Relaxed crystal structures

Ag3NbTe4 (P-43m), relaxed in r2SCAN+rVV10:
{"group": "P-43m", "cell": {"a": 6.341}, "sites": [["Ag", "3c", 0, 0.5, 0.5], ["Nb", "1b", 0.5, 0.5, 0.5], ["Te", "4e", 0.2536, 0.2536, 0.2536]]}

Cu3NbSe4 (P-43m), relaxed in r2SCAN+rVV10:
{"group": "P-43m", "cell": {"a": 5.611}, "sites": [["Cu", "3c", 0, 0.5, 0.5], ["Nb", "1b", 0.5, 0.5, 0.5], ["Se", "4e", 0.248, 0.248, 0.248]]}

Cu3VS4 (P-43m), relaxed in r2SCAN+rVV10:
{"group": "P-43m", "cell": {"a": 5.337}, "sites": [["Cu", "3c", 0, 0.5, 0.5], ["V", "1b", 0.5, 0.5, 0.5], ["S", "4e", 0.2613, 0.2613, 0.2613]]}

Cu3TaTe4 (P-43m), relaxed in r2SCAN+rVV10:
{"group": "P-43m", "cell": {"a": 5.902}, "sites": [["Cu", "3c", 0, 0.5, 0.5], ["Ta", "1b", 0.5, 0.5, 0.5], ["Te", "4e", 0.2408, 0.2408, 0.2408]]}

Cu3VO4 (I-42m), relaxed in r2SCAN+rVV10:
{"group": "I-42m", "cell": {"a": 4.519, "c": 8.883}, "sites": [["V", "2a", 0, 0, 0], ["Cu", "2b", 0, 0, 0.5], ["Cu", "4d", 0, 0.5, 0.25], ["O", "8i", 0.2251, 0.2251, 0.1137]]}

Cu3NbO4 (Cmmm), relaxed in r2SCAN+rVV10:
{"group": "Cmmm", "cell": {"a": 6.166, "b": 11.593, "c": 3.1}, "sites": [["Cu", "2a", 0, 0, 0], ["Cu", "4f", 0.25, 0.25, 0.5], ["Nb", "2c", 0.5, 0, 0.5], ["O", "4g", 0.2913, 0, 0], ["O", "4j", 0, 0.3315, 0.5]]}

Au3NbSe4 (P-43m), relaxed in r2SCAN+rVV10:
{"group": "P-43m", "cell": {"a": 5.999}, "sites": [["Au", "3c", 0, 0.5, 0.5], ["Nb", "1b", 0.5, 0.5, 0.5], ["Se", "4e", 0.2577, 0.2577, 0.2577]]}

Cu3NbSe4 (I-42m), relaxed in r2SCAN+rVV10:
{"group": "I-42m", "cell": {"a": 5.573, "c": 11.061}, "sites": [["Nb", "2a", 0, 0, 0], ["Cu", "2b", 0, 0, 0.5], ["Cu", "4d", 0, 0.5, 0.25], ["Se", "8i", 0.2525, 0.2525, 0.1274]]}
